Relaxed structures from a DFT study of As on N's site at the threading edge (a-type) dislocation in GaN (P63mc)

They can include metastable forms and reference structures, such as a clean host or a free molecule. Learned potentials proposed many of the starting structures, and made any amorphous part.

The defect in the dipole's cell (AsGa340N339), relaxed in r2SCAN:
680
Lattice="27.1054 0 -0.0001 1.511 27.6512 -0.0001 0 0 10.3674" pbc="T T T"
Ga 26.254 1.76 -0.001
Ga 2.558 1.939 -0.001
Ga 9.422 1.95 -0.001
Ga 4.123 4.737 0.001
Ga 7.865 4.754 0.001
Ga 17.974 9.809 0.002
Ga 21.074 9.776 0.001
Ga 14.91 9.945 0.001
Ga 24.165 9.853 0.002
Ga 27.195 10.046 0.001
Ga 11.894 10.129 0.001
Ga 19.519 12.547 0.003
Ga 22.579 12.569 0.003
Ga 16.496 12.693 0.002
Ga 25.589 12.765 0.001
Ga 13.5 12.892 0.001
Ga 1.446 13.052 0
Ga 10.526 13.12 0.001
Ga 4.453 13.261 0
Ga 7.514 13.282 0
Ga 21.038 15.262 0.001
Ga 18.052 15.423 0.001
Ga 24.02 15.467 0.001
Ga 15.075 15.657 0.001
Ga 26.985 15.76 0.001
Ga 12.077 15.857 0.003
Ga 2.898 15.967 0.003
Ga 9.046 16.01 0.003
Ga 5.97 16.05 0.002
Ga 19.646 18.098 0.002
Ga 22.417 18.115 0.002
Ga 16.723 18.406 0.002
Ga 25.337 18.467 0.002
Ga 13.693 18.598 0.004
Ga 1.278 18.675 0.005
Ga 10.619 18.742 0.004
Ga 4.382 18.79 0.003
Ga 7.506 18.811 0.003
Ga 15.553 21.279 0.001
Ga 26.52 21.325 0.001
Ga 12.326 21.443 0
Ga 2.666 21.484 0
Ga 9.113 21.539 0.001
Ga 5.895 21.555 0.001
Ga 4.206 24.244 -0.001
Ga 10.797 24.228 -0.001
Ga 7.505 24.285 -0.001
Ga 15.927 26.668 0.003
Ga 26.153 26.673 0.003
Ga 2.451 26.847 0
Ga 12.544 26.843 0
Ga 5.837 26.997 -0.001
Ga 9.172 26.995 -0.001
N 17.977 9.818 1.946
N 21.078 9.782 1.945
N 24.171 9.861 1.945
N 14.905 9.954 1.948
N 11.875 10.143 1.946
N 27.213 10.054 1.943
N 3.037 10.372 1.924
N 8.942 10.416 1.925
N 5.989 10.647 1.901
N 19.526 12.562 1.938
N 22.573 12.583 1.937
N 16.502 12.703 1.942
N 25.583 12.773 1.94
N 13.505 12.909 1.945
N 1.44 13.059 1.937
N 10.531 13.132 1.939
N 4.44 13.288 1.93
N 7.526 13.31 1.931
N 21.037 15.295 1.922
N 18.045 15.425 1.934
N 24.025 15.468 1.933
N 15.074 15.669 1.944
N 26.983 15.766 1.941
N 12.083 15.873 1.944
N 2.891 15.982 1.941
N 9.056 16.027 1.942
N 5.971 16.064 1.941
N 19.569 18.107 1.914
N 22.49 18.125 1.914
N 16.668 18.402 1.937
N 25.39 18.459 1.936
N 13.671 18.61 1.946
N 1.298 18.684 1.945
N 4.39 18.796 1.946
N 7.51 18.818 1.947
N 10.616 18.752 1.947
N 18.499 21.077 1.926
N 23.554 21.099 1.925
N 19.521 1.544 1.963
N 16.171 1.612 1.961
N 22.878 1.599 1.961
N 26.26 1.735 1.963
N 12.807 1.754 1.964
N 2.565 1.916 1.966
N 9.416 1.93 1.967
N 5.994 2.092 1.973
N 17.878 4.285 1.959
N 21.167 4.272 1.958
N 24.481 4.347 1.959
N 14.578 4.382 1.96
N 0.735 4.5 1.963
N 11.237 4.54 1.964
N 4.17 4.71 1.972
N 7.816 4.728 1.973
N 19.524 7.013 1.953
N 22.735 7.035 1.953
N 16.321 7.078 1.954
N 25.959 7.149 1.954
N 13.117 7.216 1.955
N 2.095 7.362 1.952
N 9.89 7.413 1.953
N 5.212 7.795 1.951
N 6.78 7.805 1.952
N 15.451 21.287 1.952
N 26.619 21.329 1.951
N 12.294 21.446 1.952
N 2.698 21.481 1.952
N 9.107 21.537 1.953
N 5.904 21.551 1.953
As 21.028 23.437 2
N 17.393 23.89 1.959
N 24.676 23.906 1.958
N 14.086 24.071 1.957
N 28.004 24.09 1.957
N 4.214 24.228 1.959
N 10.79 24.216 1.959
N 7.506 24.272 1.96
N 19.318 26.516 1.966
N 22.746 26.516 1.966
N 15.92 26.649 1.966
N 26.16 26.649 1.965
N 2.455 26.822 1.963
N 12.541 26.823 1.963
N 5.834 26.973 1.966
N 9.175 26.973 1.966
Ga 19.909 19.941 2.487
Ga 22.148 19.958 2.486
Ga 17.826 0.715 2.586
Ga 21.216 0.714 2.586
Ga 14.459 0.838 2.591
Ga 24.598 0.836 2.591
Ga 0.896 1.008 2.593
Ga 11.076 1.01 2.593
Ga 4.31 1.176 2.591
Ga 7.677 1.177 2.591
Ga 19.52 3.392 2.59
Ga 22.84 3.44 2.59
Ga 16.207 3.455 2.591
Ga 12.875 3.595 2.591
Ga 26.191 3.573 2.592
Ga 2.486 3.756 2.596
Ga 9.495 3.773 2.596
Ga 5.995 3.97 2.597
Ga 17.907 6.128 2.592
Ga 21.136 6.113 2.592
Ga 14.682 6.224 2.592
Ga 24.377 6.185 2.591
Ga 0.531 6.336 2.591
Ga 11.447 6.38 2.591
Ga 3.819 6.532 2.592
Ga 8.174 6.554 2.594
Ga 16.401 8.918 2.595
Ga 19.52 8.851 2.595
Ga 22.65 8.872 2.595
Ga 25.758 8.984 2.596
Ga 13.322 9.058 2.596
Ga 1.701 9.186 2.597
Ga 10.29 9.245 2.597
Ga 4.612 9.55 2.591
Ga 7.378 9.567 2.59
Ga 17.979 11.649 2.595
Ga 21.057 11.61 2.594
Ga 24.131 11.691 2.595
Ga 14.944 11.797 2.595
Ga 27.153 11.894 2.593
Ga 11.943 11.992 2.594
Ga 3.01 12.191 2.593
Ga 8.972 12.236 2.593
Ga 5.989 12.402 2.593
Ga 19.512 14.378 2.592
Ga 22.574 14.399 2.592
Ga 16.497 14.534 2.593
Ga 25.584 14.602 2.592
Ga 13.517 14.754 2.593
Ga 1.446 14.887 2.593
Ga 10.526 14.962 2.594
Ga 4.45 15.091 2.595
Ga 7.507 15.113 2.595
Ga 21.036 17.093 2.577
Ga 18.055 17.242 2.589
Ga 24.016 17.284 2.589
Ga 15.11 17.508 2.594
Ga 26.958 17.595 2.594
Ga 12.103 17.709 2.594
Ga 2.872 17.803 2.595
Ga 9.048 17.849 2.594
Ga 5.956 17.884 2.594
Ga 16.919 20.209 2.588
Ga 25.146 20.259 2.588
Ga 13.826 20.44 2.589
Ga 1.148 20.506 2.589
Ga 4.32 20.622 2.591
Ga 7.503 20.645 2.591
Ga 10.678 20.582 2.59
Ga 15.676 23.114 2.584
Ga 26.401 23.151 2.585
Ga 2.592 23.31 2.589
Ga 12.401 23.278 2.588
Ga 5.871 23.383 2.59
Ga 9.135 23.371 2.59
Ga 17.576 25.727 2.586
Ga 21.031 25.712 2.634
Ga 24.495 25.741 2.587
Ga 14.187 25.903 2.59
Ga 27.903 25.919 2.591
Ga 4.175 26.067 2.59
Ga 7.505 26.114 2.59
Ga 10.827 26.056 2.59
Ga 18.845 22.812 2.69
Ga 23.218 22.835 2.689
N 17.912 6.131 4.545
N 21.129 6.118 4.545
N 14.708 6.221 4.544
N 24.351 6.188 4.544
N 0.449 6.327 4.54
N 11.532 6.366 4.541
N 3.561 6.49 4.521
N 8.437 6.51 4.522
N 19.517 8.845 4.539
N 16.403 8.908 4.539
N 22.644 8.866 4.538
N 13.341 9.043 4.538
N 25.742 8.972 4.536
N 1.662 9.167 4.532
N 10.332 9.221 4.534
N 4.54 9.535 4.502
N 7.453 9.552 4.503
N 17.969 11.633 4.534
N 21.057 11.597 4.533
N 24.14 11.675 4.533
N 14.938 11.781 4.536
N 27.158 11.88 4.534
N 11.941 11.973 4.537
N 3.006 12.187 4.524
N 8.978 12.23 4.525
N 5.99 12.366 4.513
N 19.5 14.351 4.523
N 22.588 14.372 4.523
N 16.492 14.525 4.532
N 25.591 14.595 4.53
N 13.512 14.738 4.538
N 1.45 14.88 4.532
N 10.52 14.951 4.534
N 4.456 15.075 4.529
N 7.5 15.097 4.529
N 21.038 17.017 4.495
N 18.081 17.245 4.519
N 23.993 17.288 4.519
N 15.135 17.505 4.539
N 26.934 17.598 4.536
N 12.11 17.699 4.54
N 2.865 17.797 4.537
N 9.045 17.841 4.539
N 5.952 17.878 4.538
N 20.241 19.864 4.537
N 21.819 19.875 4.536
N 17.096 20.232 4.545
N 24.971 20.286 4.544
N 13.882 20.441 4.548
N 28.199 20.51 4.547
N 4.303 20.627 4.546
N 7.501 20.649 4.546
N 10.692 20.583 4.547
N 17.836 0.715 4.555
N 21.206 0.716 4.554
N 14.462 0.859 4.555
N 24.594 0.861 4.555
N 0.893 1.034 4.557
N 11.079 1.032 4.557
N 4.314 1.208 4.561
N 7.673 1.207 4.562
N 19.519 3.403 4.552
N 16.212 3.464 4.552
N 22.834 3.453 4.552
N 12.884 3.608 4.553
N 26.181 3.591 4.552
N 2.472 3.769 4.56
N 9.51 3.783 4.561
N 5.995 4.029 4.573
N 19.098 22.922 4.634
N 22.968 22.943 4.632
N 15.736 23.123 4.554
N 26.343 23.165 4.554
N 2.575 23.326 4.552
N 12.417 23.289 4.553
N 5.867 23.397 4.551
N 9.137 23.383 4.551
N 21.032 25.629 4.611
N 17.582 25.745 4.554
N 24.489 25.761 4.553
N 14.193 25.921 4.556
N 27.897 25.942 4.556
N 4.176 26.092 4.556
N 7.504 26.134 4.555
N 10.826 26.078 4.556
Ga 4.885 7.712 5.087
Ga 7.111 7.728 5.088
Ga 16.179 1.625 5.183
Ga 19.52 1.559 5.179
Ga 22.87 1.615 5.183
Ga 12.811 1.775 5.183
Ga 26.256 1.762 5.183
Ga 2.559 1.939 5.183
Ga 9.422 1.95 5.183
Ga 5.995 2.124 5.18
Ga 17.88 4.297 5.18
Ga 21.164 4.285 5.181
Ga 14.587 4.392 5.18
Ga 24.47 4.361 5.18
Ga 0.714 4.513 5.178
Ga 11.259 4.548 5.177
Ga 4.123 4.737 5.184
Ga 7.865 4.754 5.185
Ga 19.522 7.017 5.182
Ga 22.721 7.039 5.181
Ga 16.333 7.078 5.181
Ga 13.165 7.213 5.179
Ga 25.912 7.15 5.18
Ga 1.947 7.354 5.18
Ga 10.041 7.401 5.18
Ga 17.974 9.809 5.185
Ga 21.074 9.776 5.185
Ga 14.91 9.945 5.185
Ga 24.165 9.853 5.186
Ga 27.195 10.046 5.185
Ga 11.894 10.129 5.185
Ga 3.014 10.372 5.18
Ga 8.968 10.413 5.18
Ga 5.99 10.571 5.168
Ga 19.519 12.546 5.187
Ga 22.58 12.568 5.187
Ga 16.496 12.693 5.185
Ga 25.589 12.765 5.185
Ga 13.499 12.892 5.185
Ga 1.446 13.052 5.184
Ga 10.526 13.12 5.185
Ga 4.453 13.261 5.184
Ga 7.514 13.282 5.184
Ga 21.038 15.26 5.185
Ga 18.052 15.423 5.185
Ga 24.02 15.467 5.185
Ga 15.074 15.656 5.186
Ga 26.986 15.758 5.186
Ga 12.077 15.857 5.187
Ga 2.899 15.967 5.187
Ga 9.046 16.01 5.187
Ga 5.97 16.05 5.186
Ga 19.647 18.098 5.18
Ga 22.416 18.115 5.181
Ga 16.72 18.402 5.192
Ga 25.341 18.463 5.192
Ga 13.691 18.597 5.189
Ga 1.28 18.675 5.189
Ga 10.618 18.742 5.188
Ga 4.382 18.79 5.188
Ga 7.506 18.811 5.187
Ga 18.812 21.08 5.2
Ga 23.246 21.103 5.198
Ga 15.549 21.279 5.184
Ga 26.524 21.325 5.184
Ga 12.324 21.443 5.185
Ga 2.668 21.484 5.185
Ga 9.112 21.539 5.185
Ga 5.896 21.555 5.185
Ga 21.032 23.714 5.164
Ga 17.459 23.908 5.208
Ga 24.611 23.928 5.208
Ga 14.114 24.079 5.186
Ga 27.976 24.103 5.186
Ga 4.208 24.244 5.184
Ga 10.795 24.228 5.184
Ga 7.505 24.286 5.184
Ga 19.316 26.513 5.186
Ga 22.748 26.516 5.186
Ga 15.923 26.671 5.183
Ga 26.157 26.676 5.183
Ga 2.452 26.848 5.184
Ga 12.543 26.843 5.184
Ga 5.837 26.997 5.183
Ga 9.172 26.995 5.183
N 19.521 1.532 7.145
N 16.183 1.596 7.148
N 22.866 1.584 7.148
N 26.258 1.733 7.147
N 12.809 1.752 7.148
N 17.88 4.281 7.142
N 21.166 4.267 7.142
N 24.477 4.341 7.144
N 14.581 4.376 7.144
N 0.734 4.499 7.147
N 11.238 4.539 7.147
N 19.524 7.012 7.137
N 22.734 7.033 7.137
N 16.322 7.076 7.138
N 25.957 7.148 7.138
N 13.118 7.215 7.14
N 2.094 7.362 7.136
N 9.89 7.413 7.137
N 5.212 7.795 7.135
N 6.78 7.806 7.136
N 17.977 9.817 7.13
N 21.078 9.782 7.129
N 24.17 9.861 7.129
N 14.906 9.955 7.132
N 11.876 10.144 7.13
N 27.212 10.054 7.127
N 3.037 10.374 7.108
N 8.942 10.416 7.109
N 5.988 10.647 7.085
N 19.526 12.563 7.122
N 22.573 12.584 7.121
N 16.503 12.704 7.126
N 25.582 12.775 7.124
N 13.507 12.911 7.129
N 1.438 13.062 7.122
N 10.532 13.132 7.123
N 4.439 13.289 7.114
N 7.526 13.311 7.115
N 21.037 15.296 7.105
N 18.046 15.429 7.117
N 24.023 15.472 7.116
N 15.079 15.677 7.129
N 26.978 15.775 7.126
N 12.085 15.875 7.128
N 2.889 15.985 7.124
N 9.057 16.027 7.126
N 5.971 16.065 7.125
N 19.572 18.113 7.096
N 22.487 18.131 7.095
N 16.682 18.428 7.127
N 25.375 18.485 7.126
N 13.676 18.614 7.13
N 1.293 18.688 7.128
N 4.387 18.797 7.13
N 7.51 18.818 7.131
N 10.618 18.753 7.131
N 18.561 21.121 7.115
N 23.491 21.143 7.114
N 15.471 21.294 7.134
N 26.599 21.336 7.133
N 12.303 21.446 7.137
N 2.69 21.481 7.137
N 9.109 21.537 7.138
N 5.902 21.55 7.137
N 21.031 23.646 7.146
N 14.111 24.066 7.146
N 27.98 24.086 7.146
N 4.208 24.226 7.144
N 10.797 24.214 7.144
N 7.506 24.271 7.144
N 19.322 26.475 7.146
N 22.742 26.475 7.146
N 15.924 26.646 7.148
N 26.157 26.646 7.148
N 2.452 26.82 7.147
N 12.544 26.82 7.147
N 5.833 26.972 7.15
N 9.176 26.972 7.15
N 2.564 1.915 7.15
N 9.417 1.929 7.151
N 5.994 2.091 7.157
N 4.169 4.709 7.155
N 7.816 4.728 7.156
N 17.455 23.899 7.155
N 24.614 23.915 7.154
Ga 19.913 19.937 7.69
Ga 22.143 19.954 7.689
Ga 19.086 22.901 7.715
Ga 22.976 22.92 7.714
Ga 21.031 25.582 7.705
Ga 17.842 0.684 7.774
Ga 21.201 0.683 7.774
Ga 14.462 0.834 7.775
Ga 24.595 0.832 7.775
Ga 0.894 1.006 7.777
Ga 11.078 1.008 7.777
Ga 4.31 1.175 7.774
Ga 7.677 1.176 7.774
Ga 16.213 3.445 7.774
Ga 19.52 3.383 7.773
Ga 22.835 3.43 7.774
Ga 12.876 3.593 7.775
Ga 26.19 3.571 7.776
Ga 2.485 3.755 7.78
Ga 9.496 3.772 7.78
Ga 5.995 3.97 7.78
Ga 17.908 6.125 7.775
Ga 21.135 6.11 7.775
Ga 14.684 6.221 7.775
Ga 24.375 6.181 7.775
Ga 0.53 6.335 7.775
Ga 11.447 6.38 7.775
Ga 3.819 6.532 7.776
Ga 8.174 6.554 7.777
Ga 16.402 8.918 7.779
Ga 19.52 8.85 7.778
Ga 22.65 8.871 7.778
Ga 25.757 8.983 7.78
Ga 13.323 9.058 7.78
Ga 1.701 9.187 7.781
Ga 10.29 9.245 7.781
Ga 4.611 9.551 7.774
Ga 7.378 9.568 7.774
Ga 17.98 11.649 7.779
Ga 21.057 11.61 7.778
Ga 24.131 11.692 7.778
Ga 14.945 11.798 7.779
Ga 27.152 11.895 7.777
Ga 11.945 11.994 7.777
Ga 3.009 12.193 7.776
Ga 8.972 12.237 7.777
Ga 5.989 12.402 7.776
Ga 19.512 14.379 7.776
Ga 22.574 14.4 7.776
Ga 16.499 14.537 7.777
Ga 25.583 14.605 7.775
Ga 13.52 14.759 7.777
Ga 1.442 14.892 7.777
Ga 10.527 14.963 7.777
Ga 4.449 15.092 7.779
Ga 7.507 15.114 7.779
Ga 21.036 17.093 7.76
Ga 18.057 17.248 7.772
Ga 24.014 17.289 7.772
Ga 15.12 17.521 7.777
Ga 26.947 17.609 7.777
Ga 12.108 17.711 7.777
Ga 2.868 17.806 7.778
Ga 5.954 17.885 7.778
Ga 9.05 17.85 7.778
Ga 16.956 20.248 7.776
Ga 25.107 20.299 7.776
Ga 13.841 20.446 7.772
Ga 1.133 20.511 7.772
Ga 4.315 20.624 7.774
Ga 7.503 20.646 7.775
Ga 10.683 20.583 7.774
Ga 15.723 23.114 7.774
Ga 26.355 23.152 7.774
Ga 2.579 23.31 7.772
Ga 12.415 23.277 7.772
Ga 5.869 23.383 7.774
Ga 9.138 23.371 7.773
Ga 17.578 25.728 7.78
Ga 24.493 25.741 7.78
Ga 14.192 25.9 7.775
Ga 27.898 25.917 7.775
Ga 4.173 26.065 7.774
Ga 7.505 26.113 7.774
Ga 10.829 26.055 7.774
N 17.841 0.707 9.74
N 21.201 0.708 9.74
N 14.464 0.856 9.739
N 24.592 0.858 9.738
N 0.892 1.033 9.74
N 11.079 1.032 9.741
N 4.314 1.207 9.745
N 7.673 1.207 9.745
N 19.519 3.401 9.734
N 22.832 3.45 9.734
N 16.214 3.461 9.734
N 12.885 3.607 9.736
N 26.181 3.59 9.736
N 2.472 3.769 9.744
N 9.51 3.782 9.744
N 17.912 6.13 9.729
N 21.129 6.117 9.728
N 14.709 6.221 9.728
N 24.35 6.187 9.727
N 0.449 6.326 9.724
N 11.533 6.366 9.725
N 3.561 6.49 9.705
N 8.437 6.51 9.706
N 19.517 8.845 9.722
N 16.404 8.908 9.722
N 22.644 8.866 9.722
N 13.341 9.042 9.721
N 25.742 8.972 9.719
N 1.662 9.167 9.716
N 10.332 9.221 9.717
N 4.54 9.535 9.686
N 7.453 9.552 9.686
N 17.969 11.633 9.717
N 21.057 11.597 9.717
N 24.14 11.675 9.716
N 14.938 11.781 9.72
N 27.158 11.88 9.717
N 11.941 11.974 9.72
N 3.006 12.188 9.707
N 8.978 12.23 9.708
N 5.99 12.366 9.696
N 19.5 14.351 9.707
N 22.588 14.373 9.707
N 16.493 14.525 9.715
N 25.591 14.595 9.714
N 13.513 14.739 9.721
N 1.449 14.881 9.715
N 10.52 14.952 9.718
N 4.456 15.076 9.712
N 7.5 15.097 9.713
N 21.038 17.02 9.678
N 18.083 17.245 9.701
N 23.991 17.289 9.701
N 15.137 17.508 9.721
N 26.932 17.6 9.718
N 12.112 17.7 9.724
N 2.864 17.797 9.721
N 9.046 17.841 9.722
N 5.951 17.878 9.721
N 20.243 19.867 9.74
N 21.817 19.878 9.739
N 17.108 20.242 9.729
N 24.959 20.295 9.728
N 13.886 20.442 9.731
N 28.195 20.512 9.73
N 4.302 20.627 9.729
N 7.502 20.649 9.729
N 10.693 20.583 9.73
N 19.139 22.927 9.659
N 22.927 22.948 9.659
N 15.749 23.122 9.739
N 26.33 23.164 9.738
N 2.571 23.326 9.735
N 12.421 23.289 9.735
N 5.866 23.397 9.734
N 9.138 23.383 9.734
N 21.032 25.618 9.669
N 17.591 25.744 9.749
N 24.48 25.76 9.748
N 14.196 25.921 9.74
N 27.893 25.942 9.739
N 4.175 26.092 9.74
N 7.504 26.134 9.739
N 10.827 26.078 9.74
N 5.995 4.029 9.757
Ga 21.031 23.69 10.062
Ga 4.885 7.712 10.27
Ga 7.111 7.728 10.271
Ga 24.576 23.912 10.35
Ga 16.181 1.621 10.363
Ga 19.52 1.559 10.364
Ga 22.867 1.611 10.363
Ga 12.813 1.774 10.366
Ga 5.995 2.124 10.364
Ga 17.88 4.296 10.364
Ga 21.164 4.285 10.364
Ga 14.588 4.391 10.363
Ga 24.469 4.36 10.363
Ga 0.714 4.513 10.361
Ga 11.259 4.548 10.361
Ga 19.522 7.017 10.365
Ga 22.72 7.039 10.365
Ga 16.333 7.078 10.365
Ga 25.912 7.15 10.363
Ga 13.165 7.212 10.363
Ga 1.947 7.353 10.364
Ga 10.041 7.401 10.364
Ga 3.014 10.372 10.364
Ga 8.968 10.413 10.364
Ga 5.99 10.571 10.352
Ga 18.826 21.118 10.361
Ga 23.233 21.141 10.36
Ga 17.495 23.892 10.35
Ga 14.119 24.078 10.364
Ga 27.971 24.103 10.365
Ga 19.343 26.497 10.357
Ga 22.722 26.499 10.357
